Relaxed structures from a DFT study of these cases:
- interstitial N in Hf (P63/mmc)
- a neutral Hf vacancy in Hf (P63/mmc)
- N trapped at a vacancy in Hf (P63/mmc)
- N migration by the interstitial mechanism in Hf (P63/mmc)

They can include metastable forms, forms that only their symmetry keeps from distorting, and reference structures, such as a clean host or a free molecule. Many lattices were held, and may come from another functional. Learned potentials proposed many of the starting structures, and made any amorphous part.

A supercell (96 Hf and 1 N atoms), relaxed in r2SCAN:
97
Lattice="12.7731 0 0 -6.3866 11.0618 0 0 0 15.106" pbc="T T T"
Hf -0.015 1.853 1.237
Hf 6.398 1.852 1.236
Hf -3.195 7.36 1.236
Hf -1.619 10.153 1.248
Hf 3.193 1.821 1.252
Hf 9.577 1.846 1.259
Hf -1.599 4.611 1.259
Hf 1.597 4.612 1.253
Hf 4.787 4.611 1.255
Hf 7.979 4.612 1.259
Hf 0 7.374 1.255
Hf 3.192 7.375 1.255
Hf 6.383 7.376 1.255
Hf 1.596 10.14 1.254
Hf 4.787 10.139 1.253
Hf -4.771 10.152 1.253
N 3.193 0.001 2.518
Hf 1.619 0.91 3.788
Hf 4.77 0.91 3.783
Hf 7.986 0.923 3.784
Hf 11.177 0.922 3.782
Hf 0.001 3.688 3.782
Hf 3.195 3.703 3.8
Hf 6.39 3.686 3.781
Hf 9.581 3.687 3.782
Hf -1.596 6.45 3.784
Hf 1.6 6.451 3.778
Hf 4.794 6.45 3.778
Hf 7.986 6.451 3.781
Hf -3.194 9.242 3.783
Hf 0.015 9.209 3.799
Hf 3.196 9.216 3.778
Hf 6.374 9.21 3.8
Hf -0.008 1.849 6.293
Hf 6.39 1.848 6.293
Hf 9.577 1.849 6.298
Hf 3.191 1.856 6.294
Hf -1.602 4.609 6.298
Hf 1.593 4.614 6.302
Hf 4.791 4.614 6.302
Hf 7.983 4.609 6.296
Hf -3.195 7.37 6.293
Hf 0 7.371 6.302
Hf 3.192 7.375 6.289
Hf 6.383 7.372 6.302
Hf -4.802 10.137 6.294
Hf -1.592 10.138 6.292
Hf 1.599 10.141 6.302
Hf 4.783 10.142 6.302
Hf 1.597 0.922 8.816
Hf 4.791 0.921 8.814
Hf 7.986 0.921 8.814
Hf 11.178 0.922 8.813
Hf 0.001 3.687 8.813
Hf 3.195 3.687 8.822
Hf 6.388 3.688 8.814
Hf 9.58 3.688 8.815
Hf -1.594 6.451 8.814
Hf 1.599 6.453 8.815
Hf 4.79 6.453 8.815
Hf 7.984 6.451 8.814
Hf -3.192 9.218 8.814
Hf 0 9.218 8.82
Hf 3.194 9.216 8.815
Hf 6.388 9.218 8.822
Hf -0.001 1.845 11.322
Hf 3.191 1.845 11.329
Hf 6.384 1.845 11.32
Hf 9.578 1.847 11.327
Hf -1.6 4.609 11.327
Hf 1.593 4.611 11.328
Hf 4.788 4.611 11.329
Hf 7.982 4.61 11.327
Hf -3.196 7.376 11.32
Hf -0.001 7.376 11.329
Hf 3.192 7.375 11.327
Hf 6.384 7.375 11.329
Hf -4.792 10.142 11.329
Hf -1.598 10.141 11.326
Hf 1.594 10.14 11.329
Hf 4.786 10.142 11.328
Hf 4.801 0.926 13.848
Hf 7.989 0.921 13.84
Hf 11.174 0.921 13.84
Hf 0 3.691 13.84
Hf 3.195 3.692 13.849
Hf 6.389 3.69 13.84
Hf -1.593 6.448 13.84
Hf 7.982 6.449 13.84
Hf 1.602 6.453 13.844
Hf 4.789 6.453 13.846
Hf -3.192 9.207 13.849
Hf 0.007 9.214 13.849
Hf 3.195 9.213 13.844
Hf 6.383 9.214 13.849
Hf 1.592 0.925 13.85
Hf 9.581 3.687 13.853

A supercell (95 Hf and 1 N atoms), relaxed in r2SCAN:
96
Lattice="12.7731 0 0 -6.3866 11.0618 0 0 0 15.106" pbc="T T T"
Hf 6.376 1.845 1.264
Hf 3.124 1.871 1.271
Hf 9.584 1.885 1.26
Hf 1.587 4.533 1.267
Hf -1.656 4.61 1.276
Hf 4.794 4.613 1.288
Hf 7.979 4.604 1.258
Hf -3.198 7.372 1.261
Hf -0.002 7.363 1.265
Hf 3.187 7.365 1.264
Hf 6.377 7.38 1.257
Hf -4.817 10.089 1.278
Hf -1.606 10.143 1.265
Hf 1.609 10.147 1.26
Hf 4.829 10.125 1.258
Hf 11.189 0.925 3.736
Hf 1.596 0.908 3.774
Hf 4.792 0.921 3.772
Hf 7.994 0.919 3.77
Hf -0.008 3.688 3.771
Hf 3.171 3.673 3.77
Hf 6.396 3.686 3.783
Hf 9.582 3.687 3.797
Hf 1.601 6.445 3.771
Hf 7.98 6.449 3.768
Hf -1.596 6.451 3.782
Hf 4.797 6.456 3.783
Hf -3.188 9.213 3.782
Hf 0.011 9.219 3.765
Hf 3.201 9.223 3.769
Hf 6.391 9.217 3.796
Hf -0.012 1.84 6.219
Hf 3.18 1.836 6.294
Hf 6.387 1.842 6.291
Hf 9.587 1.834 6.287
Hf -1.587 4.609 6.302
Hf 1.581 4.602 6.294
Hf 4.782 4.606 6.295
Hf 7.98 4.612 6.293
Hf -3.197 7.373 6.295
Hf -0.002 7.381 6.291
Hf 3.191 7.378 6.291
Hf 6.386 7.374 6.293
Hf -4.786 10.149 6.304
Hf -1.591 10.136 6.29
Hf 1.591 10.137 6.289
Hf 4.786 10.153 6.287
Hf 1.583 0.927 8.824
Hf 4.787 0.92 8.803
Hf 7.985 0.913 8.808
Hf 11.19 0.927 8.8
Hf -0.001 3.669 8.823
Hf 3.196 3.684 8.808
Hf 6.392 3.683 8.804
Hf 9.579 3.689 8.809
Hf -1.591 6.449 8.814
Hf 1.597 6.447 8.803
Hf 4.792 6.455 8.804
Hf 7.985 6.452 8.807
Hf -3.188 9.219 8.813
Hf 0.004 9.217 8.805
Hf 3.191 9.218 8.808
Hf 6.39 9.213 8.81
Hf 3.183 1.831 11.34
Hf 6.388 1.847 11.328
Hf 9.575 1.836 11.319
Hf -1.592 4.605 11.34
Hf 1.58 4.609 11.338
Hf 4.802 4.618 11.317
Hf 7.984 4.615 11.324
Hf -3.199 7.372 11.331
Hf -0.004 7.385 11.324
Hf 3.196 7.376 11.328
Hf 6.39 7.377 11.326
Hf -4.791 10.149 11.34
Hf -1.589 10.132 11.325
Hf 1.59 10.137 11.34
Hf 4.781 10.143 11.32
Hf -0.011 1.839 11.394
Hf 4.804 0.906 13.828
Hf 11.155 0.909 13.837
Hf 3.212 3.695 13.798
Hf 6.387 3.696 13.838
Hf 9.573 3.677 13.832
Hf -1.593 6.447 13.846
Hf 4.801 6.443 13.841
Hf 1.593 6.465 13.828
Hf 7.984 6.451 13.845
Hf -3.192 9.219 13.845
Hf 6.379 9.217 13.834
Hf 7.987 0.923 13.854
Hf 1.566 0.959 13.918
Hf 0.02 3.639 13.914
Hf 0.002 9.214 13.857
Hf 3.202 9.214 13.855
N 1.663 2.801 15.047
